Relaxed structures from a DFT study of an adlayer of Cp on Rh(211)

They can include metastable forms and reference structures, such as a clean host or a free molecule. Learned potentials proposed many of the starting structures, and made any amorphous part.

A slab (C30H30Rh120), relaxed in rev-vdW-DF2 with the first 60 atoms held:
180
Lattice="13.4753 0 0 -2.6951 13.2031 0 0 0 27.5" pbc="T T F"
Rh 6.738 0 6
Rh -0.27 1.32 6
Rh 6.199 2.641 6
Rh -0.808 3.961 6
Rh 5.66 5.281 6
Rh -1.347 6.601 6
Rh 5.121 7.922 6
Rh -1.887 9.242 6
Rh 4.582 10.562 6
Rh -2.426 11.883 6
Rh 2.156 0.44 6.778
Rh 8.624 1.76 6.778
Rh 1.617 3.081 6.778
Rh 8.085 4.401 6.778
Rh 1.078 5.721 6.778
Rh 7.546 7.042 6.778
Rh 0.539 8.362 6.778
Rh 7.007 9.682 6.778
Rh 0 11.002 6.778
Rh 6.468 12.323 6.778
Rh 11.05 0.88 7.556
Rh 4.043 2.2 7.556
Rh 10.511 3.521 7.556
Rh 3.504 4.841 7.556
Rh 9.972 6.161 7.556
Rh 2.965 7.482 7.556
Rh 9.433 8.802 7.556
Rh 2.426 10.122 7.556
Rh 8.894 11.443 7.556
Rh 1.887 12.763 7.556
Rh 0 0 8.334
Rh 6.468 1.32 8.334
Rh -0.539 2.641 8.334
Rh 5.929 3.961 8.334
Rh -1.078 5.281 8.334
Rh 5.39 6.601 8.334
Rh -1.617 7.922 8.334
Rh 4.851 9.242 8.334
Rh -2.156 10.562 8.334
Rh 4.312 11.883 8.334
Rh 8.894 0.44 9.112
Rh 1.887 1.76 9.112
Rh 8.355 3.081 9.112
Rh 1.347 4.401 9.112
Rh 7.816 5.721 9.112
Rh 0.808 7.042 9.112
Rh 7.277 8.362 9.112
Rh 0.27 9.682 9.112
Rh 6.738 11.002 9.112
Rh -0.269 12.323 9.112
Rh 4.312 0.88 9.89
Rh 10.78 2.2 9.89
Rh 3.773 3.521 9.89
Rh 10.241 4.841 9.89
Rh 3.234 6.161 9.89
Rh 9.702 7.482 9.89
Rh 2.695 8.802 9.89
Rh 9.163 10.122 9.89
Rh 2.156 11.443 9.89
Rh 8.624 12.763 9.89
Rh 6.724 0.003 10.646
Rh 6.192 2.643 10.641
Rh 4.564 10.556 10.647
Rh 13.194 1.315 10.669
Rh 12.651 3.949 10.668
Rh 5.648 5.283 10.66
Rh 12.122 6.597 10.67
Rh 5.123 7.912 10.65
Rh 11.579 9.236 10.667
Rh 11.029 11.885 10.671
Rh 2.123 0.449 11.426
Rh 8.617 1.749 11.422
Rh 1.593 3.065 11.406
Rh 8.076 4.404 11.436
Rh 1.043 5.708 11.389
Rh 7.526 7.027 11.428
Rh 0.506 8.362 11.393
Rh 6.994 9.656 11.43
Rh -0.034 11.002 11.389
Rh 6.447 12.331 11.417
Rh 11.051 0.864 12.221
Rh 4.038 2.201 12.182
Rh 10.522 3.491 12.189
Rh 3.497 4.84 12.175
Rh 9.983 6.15 12.168
Rh 2.953 7.505 12.193
Rh 9.455 8.805 12.182
Rh 2.415 10.136 12.199
Rh 8.891 11.454 12.168
Rh 1.884 12.778 12.221
Rh 6.438 1.314 12.961
Rh 12.934 2.614 13.024
Rh 5.926 3.924 12.957
Rh 4.813 9.253 12.963
Rh 4.304 11.883 12.976
Rh 5.354 6.599 13.087
Rh 12.393 5.232 13.2
Rh 11.852 7.908 13.237
Rh 11.301 10.554 13.153
Rh -2.665 13.192 13.228
Rh 0.269 9.691 13.647
Rh 1.361 4.408 13.657
Rh 0.812 7.029 13.684
Rh 6.672 10.984 13.675
Rh -0.198 12.332 13.654
Rh 8.8 0.39 13.844
Rh 8.288 3.035 13.765
Rh 7.725 5.663 13.831
Rh 7.189 8.357 13.827
Rh 1.857 1.812 13.853
Rh 3.745 3.566 14.438
Rh 10.131 4.816 14.402
Rh 3.15 6.173 14.438
Rh 9.624 7.429 14.429
Rh 9.017 10.08 14.4
Rh 4.279 0.917 14.489
Rh 10.707 2.174 14.528
Rh 2.636 8.811 14.517
Rh 2.147 11.456 14.517
Rh 8.555 12.734 14.475
C 5.394 6.628 15.259
C -2.106 10.986 15.293
C -2.199 12.472 15.256
C -0.831 5.378 15.401
C -1.267 7.698 15.447
C 6.425 5.596 15.535
C -0.158 6.702 15.459
C 6.058 7.927 15.566
H -1.135 10.574 15.594
H -1.302 13.001 15.589
H 6.803 0.541 15.682
C 7.8 0.982 15.686
H -0.286 4.485 15.732
C 8.025 2.436 15.792
H 6.141 4.572 15.757
H -1.059 8.696 15.836
H 5.5 8.813 15.848
C 11.273 5.56 15.934
H 4.432 6.461 15.857
C 10.989 7.02 15.944
C 9.004 0.291 16.04
C 2.068 1.97 16.033
C 7.632 6.227 15.98
C 7.407 7.679 15.989
C 10.183 10.491 16.032
C 10.033 12.852 15.953
H 7.226 3.072 16.185
H 0.634 6.806 16.222
C 3.182 1.027 16.33
C 9.405 2.592 16.29
C 2.631 3.315 16.267
C 10.013 1.302 16.415
H 1.049 1.759 16.378
C 9.369 11.645 16.384
H 6.344 12.464 16.394
H 12.653 0.61 16.462
H 2.015 4.178 16.527
C 1.772 9.335 16.489
C 3.771 10.506 16.54
H 4.836 10.738 16.535
C 1.476 10.774 16.491
C 4.375 1.784 16.574
C 4.032 3.201 16.555
H 8.391 5.742 16.593
H 7.982 8.367 16.609
C 3.203 9.187 16.571
C 2.731 11.479 16.6
H 3.015 0.03 16.735
H 10.247 9.613 16.681
H 10.982 4.966 16.814
H 10.474 7.438 16.826
H 1.053 8.591 16.823
H 0.509 11.171 16.796
H 9.719 3.462 16.863
H 3.723 8.302 16.935
H 2.868 12.507 16.926
H 4.633 3.971 17.039
H 10.824 1.086 17.11
H 5.272 1.41 17.068
H 8.584 11.606 17.141

A slab (C30H30Rh120), relaxed in rev-vdW-DF2 with the first 60 atoms held:
180
Lattice="13.4753 0 0 -2.6951 13.2031 0 0 0 27.5" pbc="T T F"
Rh 6.738 0 6
Rh -0.27 1.32 6
Rh 6.199 2.641 6
Rh -0.808 3.961 6
Rh 5.66 5.281 6
Rh -1.347 6.601 6
Rh 5.121 7.922 6
Rh -1.887 9.242 6
Rh 4.582 10.562 6
Rh -2.426 11.883 6
Rh 2.156 0.44 6.778
Rh 8.624 1.76 6.778
Rh 1.617 3.081 6.778
Rh 8.085 4.401 6.778
Rh 1.078 5.721 6.778
Rh 7.546 7.042 6.778
Rh 0.539 8.362 6.778
Rh 7.007 9.682 6.778
Rh 0 11.002 6.778
Rh 6.468 12.323 6.778
Rh 11.05 0.88 7.556
Rh 4.043 2.2 7.556
Rh 10.511 3.521 7.556
Rh 3.504 4.841 7.556
Rh 9.972 6.161 7.556
Rh 2.965 7.482 7.556
Rh 9.433 8.802 7.556
Rh 2.426 10.122 7.556
Rh 8.894 11.443 7.556
Rh 1.887 12.763 7.556
Rh 0 0 8.334
Rh 6.468 1.32 8.334
Rh -0.539 2.641 8.334
Rh 5.929 3.961 8.334
Rh -1.078 5.281 8.334
Rh 5.39 6.601 8.334
Rh -1.617 7.922 8.334
Rh 4.851 9.242 8.334
Rh -2.156 10.562 8.334
Rh 4.312 11.883 8.334
Rh 8.894 0.44 9.112
Rh 1.887 1.76 9.112
Rh 8.355 3.081 9.112
Rh 1.347 4.401 9.112
Rh 7.816 5.721 9.112
Rh 0.808 7.042 9.112
Rh 7.277 8.362 9.112
Rh 0.27 9.682 9.112
Rh 6.738 11.002 9.112
Rh -0.269 12.323 9.112
Rh 4.312 0.88 9.89
Rh 10.78 2.2 9.89
Rh 3.773 3.521 9.89
Rh 10.241 4.841 9.89
Rh 3.234 6.161 9.89
Rh 9.702 7.482 9.89
Rh 2.695 8.802 9.89
Rh 9.163 10.122 9.89
Rh 2.156 11.443 9.89
Rh 8.624 12.763 9.89
Rh 6.715 -0.001 10.635
Rh 6.19 2.644 10.637
Rh 12.659 3.964 10.649
Rh 4.572 10.548 10.645
Rh 13.191 1.324 10.655
Rh 5.649 5.279 10.658
Rh 12.116 6.604 10.663
Rh 5.115 7.92 10.671
Rh -1.884 9.235 10.653
Rh 11.034 11.878 10.653
Rh 2.141 0.448 11.431
Rh 8.605 1.767 11.411
Rh 1.602 3.076 11.435
Rh 8.068 4.39 11.402
Rh 7.514 7.032 11.39
Rh 0.516 8.354 11.431
Rh 6.975 9.681 11.398
Rh -0.007 10.984 11.435
Rh 6.445 12.32 11.383
Rh 1.063 5.721 11.458
Rh 11.052 0.883 12.229
Rh 4.03 2.176 12.208
Rh 10.506 3.51 12.187
Rh 3.51 4.821 12.174
Rh 9.97 6.159 12.186
Rh 2.967 7.483 12.164
Rh 9.426 8.83 12.2
Rh 2.439 10.123 12.199
Rh 8.884 11.454 12.204
Rh 1.885 12.758 12.195
Rh 6.477 1.329 12.976
Rh 12.895 2.624 12.973
Rh 5.917 3.938 13.007
Rh 12.373 5.255 12.96
Rh 11.298 10.589 12.973
Rh 4.321 11.88 12.962
Rh -2.692 13.2 12.995
Rh 11.827 7.934 13.089
Rh 5.371 6.564 13.186
Rh 4.833 9.241 13.251
Rh 7.81 5.726 13.648
Rh 8.882 0.421 13.654
Rh 7.272 8.35 13.684
Rh 6.697 11.028 13.652
Rh -0.291 12.323 13.692
Rh 8.267 3.087 13.813
Rh 1.261 4.365 13.843
Rh 0.708 7.003 13.849
Rh 0.22 9.728 13.844
Rh 1.838 1.707 13.877
Rh 3.748 3.49 14.437
Rh 10.163 4.846 14.445
Rh 3.119 6.137 14.394
Rh 9.609 7.481 14.441
Rh 2.615 8.743 14.444
Rh 4.431 0.852 14.505
Rh 10.656 2.2 14.491
Rh 9.084 10.132 14.514
Rh 2.241 11.467 14.485
Rh 8.562 12.767 14.524
C 11.835 7.965 15.247
C 5.62 6.69 15.397
C 6.295 8.012 15.454
C 5.188 9.013 15.458
C -1.026 9.292 15.527
C -0.577 6.972 15.562
H -0.168 1.429 15.728
C 0.635 2.161 15.663
C 0.385 3.608 15.666
H 6.166 5.794 15.716
H -0.619 4.01 15.776
H 5.395 10.018 15.841
H -1.619 10.169 15.758
H 4.616 11.918 15.798
H 6.733 1.281 15.867
H -0.83 5.956 15.852
C 4.252 6.868 15.936
H 10.877 7.776 15.851
C 5.977 0.512 15.998
C 8.348 3.251 15.963
C 0.601 7.666 15.995
C 3.973 8.329 15.963
C 0.318 9.105 15.979
C 3.602 12.283 15.965
C 1.988 1.942 16.056
C 1.602 4.26 16.051
C 2.652 3.25 16.247
C 8.974 4.566 16.228
H 7.092 8.102 16.214
C 9.398 2.249 16.268
H 7.311 3.092 16.28
H 2.342 1.014 16.494
H 1.646 5.244 16.514
H 8.395 5.451 16.498
C 8.183 10.602 16.468
C 7.824 12.026 16.468
H 9.155 1.237 16.589
C 10.619 2.935 16.584
C 10.355 4.373 16.566
H 1.371 7.238 16.636
H 0.849 9.819 16.601
C 9.616 10.516 16.578
C 10.128 11.859 16.572
H -2.294 12.139 16.596
C 9.041 12.783 16.626
C 4.754 0.656 16.741
C 2.571 11.597 16.702
H 6.827 12.378 16.731
H 3.938 6.242 16.788
H 7.491 9.831 16.796
H 3.467 8.74 16.852
H 10.167 9.651 16.945
H 11.814 0.602 16.984
H 3.413 3.399 17.024
H 11.465 2.514 17.128
H 10.977 5.101 17.09
H 2.651 10.588 17.098
C 1.614 12.56 17.12
H 4.394 1.583 17.179
H 0.7 12.338 17.673

A slab (C35H35Rh120), relaxed in rev-vdW-DF2 with the first 60 atoms held:
190
Lattice="13.4753 0 0 -2.6951 13.2031 0 0 0 27.5" pbc="T T F"
Rh 6.738 0 6
Rh -0.27 1.32 6
Rh 6.199 2.641 6
Rh -0.808 3.961 6
Rh 5.66 5.281 6
Rh -1.347 6.601 6
Rh 5.121 7.922 6
Rh -1.887 9.242 6
Rh 4.582 10.562 6
Rh -2.426 11.883 6
Rh 2.156 0.44 6.778
Rh 8.624 1.76 6.778
Rh 1.617 3.081 6.778
Rh 8.085 4.401 6.778
Rh 1.078 5.721 6.778
Rh 7.546 7.042 6.778
Rh 0.539 8.362 6.778
Rh 7.007 9.682 6.778
Rh 0 11.002 6.778
Rh 6.468 12.323 6.778
Rh 11.05 0.88 7.556
Rh 4.043 2.2 7.556
Rh 10.511 3.521 7.556
Rh 3.504 4.841 7.556
Rh 9.972 6.161 7.556
Rh 2.965 7.482 7.556
Rh 9.433 8.802 7.556
Rh 2.426 10.122 7.556
Rh 8.894 11.443 7.556
Rh 1.887 12.763 7.556
Rh 0 0 8.334
Rh 6.468 1.32 8.334
Rh -0.539 2.641 8.334
Rh 5.929 3.961 8.334
Rh -1.078 5.281 8.334
Rh 5.39 6.601 8.334
Rh -1.617 7.922 8.334
Rh 4.851 9.242 8.334
Rh -2.156 10.562 8.334
Rh 4.312 11.883 8.334
Rh 8.894 0.44 9.112
Rh 1.887 1.76 9.112
Rh 8.355 3.081 9.112
Rh 1.347 4.401 9.112
Rh 7.816 5.721 9.112
Rh 0.808 7.042 9.112
Rh 7.277 8.362 9.112
Rh 0.27 9.682 9.112
Rh 6.738 11.002 9.112
Rh -0.269 12.323 9.112
Rh 4.312 0.88 9.89
Rh 10.78 2.2 9.89
Rh 3.773 3.521 9.89
Rh 10.241 4.841 9.89
Rh 3.234 6.161 9.89
Rh 9.702 7.482 9.89
Rh 2.695 8.802 9.89
Rh 9.163 10.122 9.89
Rh 2.156 11.443 9.89
Rh 8.624 12.763 9.89
Rh 6.714 0 10.633
Rh 12.646 3.95 10.647
Rh 12.119 6.604 10.647
Rh 4.577 10.556 10.628
Rh 13.185 1.307 10.65
Rh 6.172 2.653 10.665
Rh 5.648 5.277 10.682
Rh 5.1 7.914 10.658
Rh 11.574 9.245 10.69
Rh 11.04 11.874 10.666
Rh 2.135 0.449 11.42
Rh 8.595 1.755 11.386
Rh 1.601 3.063 11.403
Rh 8.053 4.391 11.388
Rh 1.058 5.715 11.389
Rh 7.52 7.046 11.39
Rh 0.509 8.352 11.386
Rh 6.986 9.692 11.41
Rh -0.024 11.007 11.402
Rh 6.447 12.301 11.41
Rh 11.043 0.854 12.224
Rh 10.503 3.511 12.223
Rh 3.503 4.821 12.205
Rh 9.993 6.149 12.198
Rh 2.968 7.489 12.199
Rh 9.439 8.834 12.204
Rh 2.435 10.112 12.191
Rh 8.909 11.434 12.214
Rh 1.89 12.776 12.205
Rh 4.018 2.208 12.253
Rh 6.465 1.339 12.981
Rh 12.893 2.624 12.958
Rh 12.387 5.283 12.976
Rh 4.833 9.256 12.99
Rh 4.288 11.886 12.961
Rh 10.763 13.164 13.006
Rh 5.377 6.619 13.15
Rh 11.859 7.901 13.179
Rh 5.88 3.944 13.284
Rh -2.131 10.578 13.253
Rh 8.847 0.452 13.643
Rh 8.32 3.06 13.65
Rh 1.281 4.384 13.679
Rh 7.821 5.72 13.657
Rh 0.812 7.013 13.671
Rh 7.253 8.377 13.654
Rh 0.308 9.679 13.683
Rh -0.265 12.359 13.692
Rh 1.807 1.707 13.824
Rh 6.627 10.99 13.823
Rh 3.147 6.135 14.419
Rh 9.607 7.466 14.405
Rh 2.117 11.446 14.444
Rh 4.41 0.879 14.528
Rh 10.68 2.188 14.523
Rh 10.214 4.814 14.528
Rh 2.691 8.772 14.489
Rh 8.533 12.771 14.48
Rh 9.084 10.077 14.572
Rh 3.619 3.517 14.662
C 5.702 6.639 15.343
H 12.996 1.845 15.44
C 6.83 5.679 15.423
C -1.304 8.015 15.357
C -0.646 9.355 15.448
C -1.772 10.334 15.433
C 0.495 2.334 15.489
C 6.184 4.327 15.454
C 0.664 3.796 15.596
H 6.858 0.458 15.667
H -0.749 7.114 15.652
H 5.879 7.674 15.657
H 6.756 3.469 15.826
H -0.183 4.461 15.76
H -1.58 11.341 15.826
C 6.201 11.739 15.844
C 4.53 5.977 15.932
C 10.81 8.162 15.92
C 6.496 10.343 15.901
H 5.205 12.15 15.908
C 5.895 0.109 16.041
C 1.669 1.696 15.994
C 4.842 4.53 16.039
H 5.74 9.567 15.999
C 10.543 9.613 16.006
C 1.947 4.01 16.24
H 7.575 5.933 16.198
H 0.085 9.483 16.262
C 7.887 10.182 16.343
C 7.391 12.489 16.265
H 1.711 0.667 16.352
C 9.647 2.585 16.375
C 9.398 4.036 16.381
H 1.963 9.556 16.418
C 2.872 11.92 16.363
H 8.832 1.869 16.508
C 2.577 2.749 16.462
H 3.639 11.155 16.484
C 8.42 11.528 16.541
H 8.407 4.428 16.568
C 4.961 0.951 16.708
C 2.5 8.631 16.692
H 9.992 0.22 16.806
C 10.998 2.398 16.847
C 10.598 4.676 16.849
H 2.209 4.936 16.75
H 4.016 6.477 16.76
H 10.514 7.539 16.777
H 5.16 1.998 16.922
H 0.763 7.178 16.854
H 4.644 4.067 17.016
H 8.165 9.337 16.976
H 10.185 9.966 16.978
H 9.313 11.757 17.119
H 11.457 1.462 17.156
C 11.543 3.669 17.151
H 10.676 5.706 17.186
C 1.72 7.518 17.239
H 3.298 2.589 17.255
C 1.73 11.984 17.266
C 4.07 0.097 17.466
H 4.399 9.548 17.534
H 12.521 3.834 17.594
C 3.642 8.77 17.583
H 1.255 11.119 17.727
H 3.251 0.439 18.097
C 2.37 7.022 18.348
C 3.566 7.798 18.56
H 2.038 6.193 18.972
H 4.277 7.653 19.373

A slab (C35H35Rh120), relaxed in rev-vdW-DF2 with the first 60 atoms held:
190
Lattice="13.4753 0 0 -2.6951 13.2031 0 0 0 27.5" pbc="T T F"
Rh 6.738 0 6
Rh -0.27 1.32 6
Rh 6.199 2.641 6
Rh -0.808 3.961 6
Rh 5.66 5.281 6
Rh -1.347 6.601 6
Rh 5.121 7.922 6
Rh -1.887 9.242 6
Rh 4.582 10.562 6
Rh -2.426 11.883 6
Rh 2.156 0.44 6.778
Rh 8.624 1.76 6.778
Rh 1.617 3.081 6.778
Rh 8.085 4.401 6.778
Rh 1.078 5.721 6.778
Rh 7.546 7.042 6.778
Rh 0.539 8.362 6.778
Rh 7.007 9.682 6.778
Rh 0 11.002 6.778
Rh 6.468 12.323 6.778
Rh 11.05 0.88 7.556
Rh 4.043 2.2 7.556
Rh 10.511 3.521 7.556
Rh 3.504 4.841 7.556
Rh 9.972 6.161 7.556
Rh 2.965 7.482 7.556
Rh 9.433 8.802 7.556
Rh 2.426 10.122 7.556
Rh 8.894 11.443 7.556
Rh 1.887 12.763 7.556
Rh 0 0 8.334
Rh 6.468 1.32 8.334
Rh -0.539 2.641 8.334
Rh 5.929 3.961 8.334
Rh -1.078 5.281 8.334
Rh 5.39 6.601 8.334
Rh -1.617 7.922 8.334
Rh 4.851 9.242 8.334
Rh -2.156 10.562 8.334
Rh 4.312 11.883 8.334
Rh 8.894 0.44 9.112
Rh 1.887 1.76 9.112
Rh 8.355 3.081 9.112
Rh 1.347 4.401 9.112
Rh 7.816 5.721 9.112
Rh 0.808 7.042 9.112
Rh 7.277 8.362 9.112
Rh 0.27 9.682 9.112
Rh 6.738 11.002 9.112
Rh -0.269 12.323 9.112
Rh 4.312 0.88 9.89
Rh 10.78 2.2 9.89
Rh 3.773 3.521 9.89
Rh 10.241 4.841 9.89
Rh 3.234 6.161 9.89
Rh 9.702 7.482 9.89
Rh 2.695 8.802 9.89
Rh 9.163 10.122 9.89
Rh 2.156 11.443 9.89
Rh 8.624 12.763 9.89
Rh 6.729 0.005 10.628
Rh 13.2 1.315 10.64
Rh 6.191 2.635 10.636
Rh 12.659 3.953 10.636
Rh 5.642 5.277 10.642
Rh 12.116 6.604 10.64
Rh 5.106 7.918 10.643
Rh 4.572 10.556 10.637
Rh 11.038 11.877 10.65
Rh 11.58 9.24 10.65
Rh 2.132 0.424 11.437
Rh 8.611 1.758 11.423
Rh 1.609 3.065 11.427
Rh 8.067 4.397 11.411
Rh 1.064 5.726 11.429
Rh 7.519 7.04 11.421
Rh 0.534 8.356 11.417
Rh 6.993 9.666 11.414
Rh -0.017 11 11.432
Rh 6.44 12.329 11.416
Rh 11.032 0.896 12.205
Rh 4.024 2.203 12.2
Rh 10.509 3.513 12.212
Rh 3.522 4.834 12.213
Rh 9.986 6.167 12.215
Rh 2.955 7.49 12.241
Rh 9.433 8.798 12.184
Rh 2.424 10.108 12.213
Rh 8.902 11.438 12.192
Rh 1.874 12.761 12.197
Rh 4.291 11.875 12.94
Rh 6.438 1.324 12.971
Rh 12.929 2.642 12.964
Rh 5.947 3.952 12.965
Rh -1.075 5.268 12.953
Rh 5.377 6.615 12.999
Rh 11.847 7.92 12.98
Rh 4.841 9.223 12.982
Rh 11.315 10.539 12.993
Rh 10.731 13.191 12.976
Rh 6.703 11.006 13.648
Rh 1.354 4.38 13.69
Rh 7.817 5.692 13.67
Rh 0.247 9.664 13.73
Rh 8.829 0.428 13.833
Rh 8.329 3.073 13.759
Rh 0.788 7.006 13.847
Rh 7.205 8.33 13.836
Rh -0.307 12.276 13.823
Rh 1.806 1.749 13.853
Rh 4.259 0.875 14.439
Rh 8.563 12.727 14.407
Rh 3.91 3.533 14.511
Rh 10.23 4.851 14.475
Rh 3.24 6.094 14.497
Rh 9.63 7.468 14.47
Rh 9.071 10.128 14.462
Rh 2.204 11.46 14.469
Rh 10.806 2.198 14.663
Rh 2.668 8.801 14.69
H 4.375 11.847 15.234
H 12.294 5.373 15.292
H -0.333 3.02 15.379
H 6.096 4.922 15.544
H 4.949 9.383 15.494
C 0.852 0.726 15.616
H 6.693 0.701 15.625
C 7.728 1.055 15.637
H -1.453 7.304 15.552
C -0.434 7.687 15.601
H -0.203 0.994 15.687
C -0.168 9.124 15.742
C -1.412 12.527 15.652
C 8.06 2.479 15.787
H -2.125 11.708 15.763
C 3.776 11.24 15.947
C 8.869 0.262 15.998
C 1.952 1.55 16.012
C 5.107 4.744 15.974
C 11.793 4.674 15.995
C 0.717 6.941 16.013
C 7.366 8.335 15.993
C 12.336 3.315 16.068
H -0.975 9.793 16.057
C 4.194 9.847 16.145
C -0.039 12.51 16.059
C 3.127 0.682 16.242
H 7.314 3.185 16.163
C 7.883 9.699 16.247
C 9.427 2.515 16.328
C 8.497 7.423 16.294
H 6.362 8.063 16.331
C 1.181 9.221 16.312
H 6.115 12.433 16.345
C 9.936 1.175 16.424
H 1.842 2.541 16.447
C 4.228 5.835 16.396
H 0.694 5.908 16.363
H 4.612 6.855 16.503
C 1.726 7.909 16.455
H 7.224 10.524 16.521
H 0.462 11.66 16.514
C 4.677 3.541 16.619
H 8.348 6.395 16.631
C 9.661 8.214 16.576
C 9.279 9.625 16.567
H 5.286 2.646 16.732
H 9.773 3.345 16.939
H 1.536 10.067 16.897
H 3.854 0.914 17.028
H 10.716 0.867 17.122
H 10.565 7.867 17.073
H 9.849 10.397 17.086
H 2.496 7.672 17.18
C 3.359 11.732 17.224
C 11.397 5.034 17.315
C 12.298 2.933 17.439
C 3.321 5.245 17.374
H 3.01 12.742 17.432
C 3.585 3.899 17.498
C 4.067 9.578 17.532
H 10.952 5.978 17.62
H 12.674 1.994 17.846
H 2.547 5.773 17.927
H 4.347 8.65 18.033
H 3.054 3.21 18.152
C 11.696 3.96 18.179
C 3.525 10.707 18.172
H 3.292 10.783 19.234
H 11.498 3.939 19.251

A slab (C35H35Rh120), relaxed in rev-vdW-DF2 with the first 60 atoms held:
190
Lattice="13.4753 0 0 -2.6951 13.2031 0 0 0 27.5" pbc="T T F"
Rh 6.738 0 6
Rh -0.27 1.32 6
Rh 6.199 2.641 6
Rh -0.808 3.961 6
Rh 5.66 5.281 6
Rh -1.347 6.601 6
Rh 5.121 7.922 6
Rh -1.887 9.242 6
Rh 4.582 10.562 6
Rh -2.426 11.883 6
Rh 2.156 0.44 6.778
Rh 8.624 1.76 6.778
Rh 1.617 3.081 6.778
Rh 8.085 4.401 6.778
Rh 1.078 5.721 6.778
Rh 7.546 7.042 6.778
Rh 0.539 8.362 6.778
Rh 7.007 9.682 6.778
Rh 0 11.002 6.778
Rh 6.468 12.323 6.778
Rh 11.05 0.88 7.556
Rh 4.043 2.2 7.556
Rh 10.511 3.521 7.556
Rh 3.504 4.841 7.556
Rh 9.972 6.161 7.556
Rh 2.965 7.482 7.556
Rh 9.433 8.802 7.556
Rh 2.426 10.122 7.556
Rh 8.894 11.443 7.556
Rh 1.887 12.763 7.556
Rh 0 0 8.334
Rh 6.468 1.32 8.334
Rh -0.539 2.641 8.334
Rh 5.929 3.961 8.334
Rh -1.078 5.281 8.334
Rh 5.39 6.601 8.334
Rh -1.617 7.922 8.334
Rh 4.851 9.242 8.334
Rh -2.156 10.562 8.334
Rh 4.312 11.883 8.334
Rh 8.894 0.44 9.112
Rh 1.887 1.76 9.112
Rh 8.355 3.081 9.112
Rh 1.347 4.401 9.112
Rh 7.816 5.721 9.112
Rh 0.808 7.042 9.112
Rh 7.277 8.362 9.112
Rh 0.27 9.682 9.112
Rh 6.738 11.002 9.112
Rh -0.269 12.323 9.112
Rh 4.312 0.88 9.89
Rh 10.78 2.2 9.89
Rh 3.773 3.521 9.89
Rh 10.241 4.841 9.89
Rh 3.234 6.161 9.89
Rh 9.702 7.482 9.89
Rh 2.695 8.802 9.89
Rh 9.163 10.122 9.89
Rh 2.156 11.443 9.89
Rh 8.624 12.763 9.89
Rh 12.117 6.598 10.644
Rh 4.577 10.557 10.636
Rh 4.02 13.201 10.64
Rh 13.185 1.319 10.664
Rh 6.18 2.649 10.659
Rh 12.649 3.944 10.661
Rh 5.652 5.279 10.682
Rh 5.101 7.917 10.66
Rh 11.567 9.243 10.691
Rh 11.034 11.873 10.662
Rh 2.129 0.435 11.396
Rh 8.608 1.752 11.386
Rh 1.593 3.077 11.417
Rh 8.057 4.39 11.389
Rh 1.054 5.71 11.401
Rh 7.514 7.044 11.399
Rh 0.508 8.361 11.384
Rh 6.984 9.693 11.419
Rh -0.031 11.007 11.398
Rh 6.456 12.303 11.403
Rh 11.054 0.863 12.218
Rh 4.046 2.192 12.224
Rh 10.513 3.515 12.219
Rh 3.495 4.838 12.187
Rh 9.976 6.144 12.198
Rh 2.964 7.507 12.191
Rh 9.431 8.832 12.217
Rh 2.428 10.135 12.217
Rh 8.907 11.424 12.21
Rh 1.88 12.765 12.193
Rh 6.466 1.329 12.976
Rh 12.368 5.29 12.952
Rh 4.833 9.26 12.997
Rh 4.295 11.888 12.967
Rh 10.77 13.169 12.994
Rh 11.849 7.903 13.146
Rh 12.917 2.599 13.156
Rh 5.869 3.938 13.231
Rh 5.369 6.624 13.174
Rh -2.151 10.562 13.274
Rh 8.839 0.443 13.648
Rh 8.317 3.041 13.644
Rh 1.884 1.7 13.713
Rh 7.78 5.703 13.684
Rh 0.809 7.051 13.669
Rh 7.248 8.378 13.668
Rh 0.297 9.693 13.68
Rh -0.286 12.339 13.668
Rh 1.245 4.459 13.788
Rh 6.646 10.997 13.82
Rh 3.135 6.161 14.405
Rh 9.601 7.437 14.397
Rh 8.588 12.773 14.44
Rh 4.352 0.874 14.548
Rh 10.616 2.164 14.517
Rh 3.597 3.515 14.514
Rh 10.15 4.816 14.515
Rh 2.7 8.785 14.498
Rh 2.15 11.471 14.482
Rh 9.076 10.071 14.633
C -0.178 2.637 15.272
C -1.223 7.96 15.294
C 5.991 4.242 15.445
C 6.747 5.54 15.435
C 5.689 6.583 15.382
C -0.653 9.333 15.437
C 0.07 4.061 15.545
C -1.844 10.236 15.468
C 1.077 1.927 15.622
H -0.602 7.093 15.573
H 12.376 2.166 15.678
H -0.736 4.781 15.685
H 5.936 7.602 15.709
H 6.471 3.325 15.801
C 4.465 5.995 15.949
C 10.895 7.989 15.882
C 6.406 10.447 15.897
H -1.717 11.242 15.89
C 6.354 11.879 15.869
H 5.437 12.458 15.906
C 1.399 4.221 16.039
C 4.661 4.533 16.02
C 10.528 9.411 16.027
H 5.536 9.795 15.954
H 6.936 0.813 16.114
H 1.001 0.933 16.075
C 2.053 2.923 16.105
H 8.144 3.754 16.131
C 5.953 0.36 16.233
H 7.499 5.685 16.232
C 9.219 3.726 16.252
H 0.072 9.469 16.255
C 2.99 12.127 16.326
C 7.657 12.409 16.293
H 2.024 9.623 16.418
C 7.747 10.051 16.354
C 1.569 11.993 16.537
C 3.707 0.14 16.604
C 4.784 1.086 16.612
C 9.898 2.477 16.571
H 1.766 5.109 16.555
C 8.495 11.267 16.568
H 3.74 11.398 16.629
H 10.693 7.316 16.725
C 2.527 8.692 16.724
H 9.295 1.584 16.752
C 9.988 4.808 16.783
H 3.958 6.517 16.767
H 10.453 0.114 16.882
H 2.693 0.346 16.934
H 2.738 2.681 16.919
H 0.747 7.296 16.909
H 7.92 9.115 16.889
H 4.766 2.112 16.965
H 4.361 4.045 16.958
H 9.573 5.791 17
H 10.149 9.671 17.019
H 1.072 11.154 17.023
H 9.392 11.365 17.174
C 1.718 7.609 17.282
C 11.015 2.848 17.429
C 11.086 4.221 17.524
C 3.674 8.808 17.61
H 4.45 9.566 17.555
H 11.713 2.145 17.885
H 11.849 4.783 18.062
C 2.362 7.096 18.386
C 3.579 7.841 18.59
H 2.011 6.276 19.013
H 4.29 7.68 19.4
